Relaxed point defects in BeGeN2 (I-42d)

Each is one defect in a periodic cell, named by the atoms that it adds and removes. Nearby atoms may have rearranged, and its site needn't be the most stable one. Unless it was free, the lattice is the bulk crystal's, which may come from another functional.

O in place of one N atom (Be24Ge24N47O, charge -1), loosely relaxed in r2SCAN:
96
Lattice="-6.2658 -6.2658 -4.2143 6.2658 -6.2658 -4.2143 4.1772 -4.1772 8.4286" pbc="T T T"
O 0.378 -11.486 -7.371
Be -0.151 -10.433 -6.319
N 1.118 -13.559 -5.369
N 1.045 -9.523 -5.301
N -1.104 -11.387 -5.219
Ge 0.039 -12.516 -4.263
Be 2.112 -10.462 -4.209
Ge 0.02 -8.375 -4.227
Ge 4.15 -8.375 -4.216
Ge -4.166 -8.335 -4.188
Be -2.051 -6.289 -4.231
Be 6.117 -6.271 -4.211
N 1.151 -11.493 -3.161
N -1.109 -9.409 -3.158
N -2.971 -7.361 -3.169
N 5.257 -7.35 -3.156
N 1.144 -7.318 -3.167
N -1.114 -5.218 -3.158
N 3.04 -5.216 -3.158
N 3.078 -13.582 -3.134
N 3.033 -9.411 -3.148
Ge -4.062 -6.067 -2.279
Be 2.109 -12.534 -2.107
Ge 0.021 -10.451 -2.107
Ge 4.196 -10.443 -2.104
Be -2.07 -8.357 -2.105
Be 2.093 -8.359 -2.099
Be 6.294 -8.314 -2.122
Ge 0.01 -6.271 -2.108
Ge 4.17 -6.265 -2.099
Be -2.05 -4.15 -2.079
Be 2.091 -4.168 -2.099
N 1.041 -13.471 -1.057
N -3.116 -9.301 -1.051
N 5.241 -9.293 -1.061
N 3.161 -11.585 -1.048
N 1.058 -9.315 -1.046
N -1.023 -7.402 -1.042
N 3.126 -7.399 -1.046
N -3.061 -5.1 -0.988
N 1.05 -5.133 -1.048
N -1.013 -3.211 -1.031
N 3.12 -3.209 -1.047
Ge 2.082 -14.611 -0.003
Be 4.209 -12.566 0.022
Be 0.003 -12.52 0
Ge -2.073 -10.425 0.008
Ge 2.112 -10.446 0.004
Ge 6.271 -10.434 -0.002
Be 0.014 -8.356 0.014
Be -4.148 -8.302 -0.038
Be 4.196 -8.344 -0.007
Ge -2.065 -6.269 0.026
Ge 2.09 -6.264 0.013
Be 0.017 -4.178 0.024
Be 4.161 -4.173 0.024
N 0.946 -11.471 1.049
N 3.255 -9.394 1.042
N 7.403 -9.369 1.022
N 5.157 -7.29 1.028
N 3.169 -13.528 1.057
N 5.143 -11.484 1.052
N -0.94 -9.39 1.065
N 0.966 -7.313 1.067
N -0.918 -5.241 1.098
N 3.215 -5.213 1.069
N 0.964 -3.127 1.063
Ge 2.064 -12.502 2.12
Ge 6.278 -12.543 2.088
Be 0.019 -10.421 2.113
Be 4.199 -10.442 2.102
Be 8.342 -10.426 2.08
Ge 2.109 -8.358 2.105
Ge 6.275 -8.336 2.091
Be 4.192 -6.255 2.099
Ge 2.091 -4.167 2.123
Ge -2.054 -8.362 2.161
Be 0.024 -6.313 2.177
N 1.107 -9.521 3.116
N 9.338 -9.489 3.118
N -1.048 -11.356 3.202
N 3.167 -11.405 3.152
N 7.3 -11.4 3.158
N 5.236 -9.472 3.157
N 3.155 -7.214 3.155
N 1.06 -5.306 3.179
N 5.227 -5.303 3.162
N -0.975 -7.324 3.276
Be 6.271 -10.441 4.209
Ge 4.19 -8.343 4.22
Be 2.106 -6.255 4.223
Ge 0.107 -8.552 4.408
N 1.207 -7.255 5.285
N 5.318 -7.291 5.28
N 3.066 -5.205 5.274
Ge 4.193 -6.24 6.345

O in place of one N atom (Be24Ge24N47O, atomic moments summing to 0.7 μB), loosely relaxed in r2SCAN:
96
Lattice="-6.2658 -6.2658 -4.2143 6.2658 -6.2658 -4.2143 4.1772 -4.1772 8.4286" pbc="T T T"
O 0.664 -11.481 -7.374
Be -0.087 -10.414 -6.296
N 1.091 -13.6 -5.326
N -1.064 -11.393 -5.255
N 1.044 -9.507 -5.286
Ge 0.026 -12.52 -4.234
Be 2.101 -10.445 -4.202
Ge -4.173 -8.353 -4.206
Ge 0.01 -8.361 -4.215
Ge 4.167 -8.361 -4.213
Be -2.066 -6.274 -4.22
N 1.147 -11.486 -3.158
N -1.12 -9.405 -3.158
N -3.004 -7.344 -3.175
N 1.141 -7.313 -3.162
N 5.292 -7.316 -3.158
N -1.125 -5.219 -3.157
N 3.038 -5.216 -3.158
N 3.066 -13.578 -3.142
N 3.045 -9.399 -3.15
Ge -4.09 -6.179 -2.179
Be 2.103 -12.53 -2.104
Ge 0.013 -10.446 -2.103
Ge 4.191 -10.44 -2.1
Be -2.072 -8.362 -2.1
Be 2.092 -8.354 -2.099
Be 6.286 -8.333 -2.113
Ge 0.006 -6.266 -2.105
Ge 4.166 -6.264 -2.103
Be -2.065 -4.165 -2.089
Be 2.088 -4.171 -2.102
N 1.044 -13.476 -1.054
N -3.123 -9.303 -1.052
N 5.239 -9.295 -1.056
N 3.131 -3.218 -1.052
N 3.154 -11.583 -1.046
N 1.054 -9.31 -1.047
N -1.034 -7.4 -1.046
N 3.131 -7.397 -1.047
N -3.093 -5.107 -1.009
N 1.048 -5.13 -1.049
N -1.026 -3.215 -1.037
Be 0.002 -12.523 0
Be 4.198 -12.546 0.015
Ge -2.08 -10.434 0.005
Ge 2.104 -10.444 0.002
Ge 6.273 -10.435 0.002
Be 0.01 -8.355 0.008
Be -4.157 -8.327 -0.016
Be 4.191 -8.347 -0.004
Ge -2.067 -6.268 0.023
Ge 2.089 -6.262 0.009
Be 0.01 -4.179 0.015
Be 4.173 -4.175 0.012
N 3.243 -9.395 1.048
N 7.407 -9.377 1.04
N 5.148 -7.296 1.038
N 3.203 -13.561 1.059
N 0.955 -11.481 1.052
N 5.139 -11.482 1.055
N -0.945 -9.395 1.061
N 0.962 -7.311 1.064
N -0.93 -5.232 1.085
N 3.223 -5.216 1.06
N 0.96 -3.129 1.06
Ge 2.08 -12.516 2.115
Ge 6.271 -12.525 2.106
Be 0.009 -10.437 2.104
Be 4.19 -10.437 2.106
Be 8.35 -10.431 2.097
Ge -2.066 -8.359 2.134
Ge 2.106 -8.353 2.102
Ge 6.271 -8.342 2.099
Be 0.019 -6.287 2.146
Be 4.187 -6.258 2.104
Ge 2.094 -4.172 2.116
N 1.077 -9.511 3.133
N -1.047 -11.373 3.187
N 3.153 -11.4 3.158
N 7.309 -11.392 3.164
N 5.23 -9.476 3.16
N 9.376 -9.485 3.154
N -1 -7.281 3.23
N 3.144 -7.215 3.161
N 1.056 -5.307 3.173
N 5.225 -5.306 3.163
Be 10.354 -10.464 4.197
Be 6.267 -10.438 4.214
Ge 4.184 -8.346 4.221
Ge 8.343 -8.346 4.215
Be 2.104 -6.252 4.217
Ge 0.081 -8.436 4.301
N 1.171 -7.274 5.292
N 5.317 -7.297 5.276
N 3.055 -5.21 5.274
Ge 4.184 -6.253 6.332

O in place of one N atom (Be46Ge46N91O, charge +1), loosely relaxed in r2SCAN:
184
Lattice="4.1772 -8.3544 -8.4286 10.443 6.2658 4.2143 6.2658 -10.443 4.2143" pbc="T T T"
O 5.189 -7.31 -7.375
Ge 6.319 -8.398 -6.277
Be 8.366 -6.27 -6.32
Be 4.133 -6.211 -6.266
N 9.401 -13.67 -5.26
N 7.309 -11.398 -5.265
N 5.211 -9.475 -5.279
N 9.396 -9.489 -5.268
N 7.307 -7.216 -5.267
N 5.214 -5.314 -5.267
N 9.394 -5.313 -5.271
Be 10.438 -14.615 -4.202
Ge 8.355 -12.531 -4.211
Be 6.269 -10.45 -4.208
Be 10.443 -10.446 -4.209
Ge 8.364 -8.359 -4.2
Ge 12.53 -8.359 -4.215
Be 6.26 -6.262 -4.202
Be 10.443 -6.265 -4.217
Ge 4.169 -4.17 -4.203
Ge 8.351 -4.178 -4.213
Ge 12.525 -4.18 -4.221
N 9.496 -15.678 -3.15
N 11.394 -13.573 -3.16
N 9.487 -11.489 -3.156
N 13.664 -11.488 -3.16
N 7.218 -9.399 -3.159
N 11.395 -9.4 -3.159
N 5.31 -7.305 -3.156
N 9.488 -7.306 -3.16
N 13.664 -7.313 -3.163
N 3.039 -5.223 -3.158
N 7.214 -5.222 -3.16
N 11.398 -5.219 -3.163
N 15.571 -5.226 -3.157
N 5.307 -3.132 -3.155
N 9.483 -3.133 -3.164
N 13.673 -3.122 -3.171
Ge 8.348 -14.618 -2.102
Ge 12.521 -14.608 -2.098
Be 10.44 -12.529 -2.101
Be 14.618 -12.532 -2.11
Ge 8.353 -10.444 -2.105
Ge 12.529 -10.443 -2.106
Ge 16.706 -10.444 -2.106
Be 6.265 -8.353 -2.103
Be 10.443 -8.356 -2.105
Be 14.618 -8.356 -2.107
Ge 4.173 -6.264 -2.098
Ge 8.35 -6.264 -2.106
Ge 12.532 -6.268 -2.111
Ge 16.709 -6.272 -2.105
Be 6.262 -4.177 -2.102
Be 10.44 -4.175 -2.112
Be 14.614 -4.182 -2.117
Ge 4.173 -2.087 -2.105
Ge 8.349 -2.09 -2.107
Ge 12.524 -2.089 -2.111
N 13.572 -13.486 -1.051
N 17.75 -13.485 -1.058
N 7.308 -11.578 -1.052
N 15.66 -11.58 -1.056
N 9.396 -9.309 -1.051
N 13.574 -9.309 -1.054
N 17.753 -9.311 -1.051
N 7.309 -7.399 -1.051
N 11.486 -7.398 -1.057
N 15.664 -7.401 -1.053
N 9.397 -5.129 -1.057
N 13.577 -5.128 -1.062
N 7.307 -3.224 -1.052
N 11.487 -3.221 -1.059
N 9.395 -0.954 -1.057
N 13.587 -0.954 -1.069
N 9.394 -13.486 -1.05
N 11.484 -11.577 -1.049
N 5.219 -5.131 -1.046
N 3.13 -3.223 -1.049
N 1.037 -0.951 -1.048
N 5.218 -0.954 -1.049
Be 8.348 -12.531 0.005
Be 12.528 -12.53 0.005
Be 16.702 -12.533 -0.004
Ge 6.26 -10.445 -0.003
Ge 10.439 -10.443 0
Ge 14.618 -10.443 -0.001
Ge 18.788 -10.443 0.003
Be 8.354 -8.354 -0.001
Be 12.532 -8.352 -0.004
Be 16.705 -8.355 0.002
Ge 6.265 -6.267 0.002
Ge 10.444 -6.263 -0.005
Ge 14.618 -6.265 -0.004
Be 4.176 -4.178 0.008
Be 8.354 -4.176 0
Be 12.533 -4.174 -0.007
Ge 2.078 -2.101 -0.002
Ge 6.267 -2.091 0.003
Ge 10.441 -2.086 -0.003
Ge 14.616 -2.079 0.009
Be 4.19 0.003 0
Be 8.351 -0.001 -0.002
Be 12.526 0.004 0.002
N 13.485 -7.306 1.049
N 11.578 -5.216 1.047
N 15.754 -5.218 1.049
N 13.486 -3.13 1.049
N 3.215 -1.04 1.042
N 11.577 -1.043 1.05
N 9.303 -11.485 1.059
N 13.482 -11.487 1.054
N 17.658 -11.488 1.052
N 7.398 -9.403 1.053
N 11.577 -9.4 1.053
N 15.752 -9.4 1.053
N 5.132 -7.311 1.059
N 9.308 -7.306 1.053
N 17.663 -7.312 1.054
N 3.223 -5.225 1.059
N 7.4 -5.225 1.058
N 5.13 -3.133 1.061
N 9.309 -3.132 1.05
N 7.398 -1.046 1.054
N 5.133 1.044 1.054
N 9.305 1.043 1.053
Be 8.348 -10.446 2.101
Be 12.531 -10.445 2.108
Be 16.703 -10.442 2.108
Ge 6.261 -8.362 2.1
Ge 14.617 -8.353 2.103
Ge 10.451 -8.348 2.093
Be 4.177 -6.267 2.113
Be 8.359 -6.258 2.102
Be 12.531 -6.261 2.1
Be 16.706 -6.266 2.108
Ge 6.266 -4.179 2.112
Ge 10.443 -4.174 2.104
Ge 14.62 -4.176 2.106
Be 4.184 -2.099 2.115
Be 8.354 -2.091 2.107
Be 12.53 -2.085 2.106
Ge 6.27 -0.002 2.108
Ge 10.439 -0.002 2.107
Be 8.349 2.086 2.104
Be 12.525 2.087 2.111
N 9.398 -9.491 3.163
N 13.574 -9.488 3.157
N 17.75 -9.489 3.163
N 7.299 -7.232 3.174
N 11.485 -7.219 3.16
N 15.66 -7.22 3.158
N 9.399 -5.312 3.158
N 13.574 -5.309 3.156
N 7.308 -3.044 3.163
N 11.487 -3.041 3.158
N 15.663 -3.042 3.16
N 9.397 -1.137 3.16
N 13.574 -1.135 3.164
N 7.308 1.133 3.161
N 11.485 1.131 3.162
N 9.395 3.041 3.16
Ge 12.535 -8.355 4.211
Ge 16.701 -8.354 4.214
Ge 8.408 -8.309 4.171
Be 10.449 -6.256 4.208
Be 14.615 -6.265 4.21
Ge 8.355 -4.174 4.214
Ge 12.531 -4.174 4.21
Be 10.441 -2.089 4.214
Be 14.617 -2.089 4.215
Ge 12.528 -0.001 4.218
Be 10.438 2.083 4.213
N 9.479 -7.315 5.284
N 13.662 -7.309 5.265
N 17.838 -7.312 5.271
N 11.395 -5.223 5.263
N 15.57 -5.22 5.269
N 13.665 -3.135 5.27
N 11.396 -1.047 5.269
Ge 12.53 -6.267 6.319
Ge 16.701 -6.271 6.316
Be 14.615 -4.179 6.32
N 15.677 -3.223 7.392
Be 16.667 -4.227 8.379
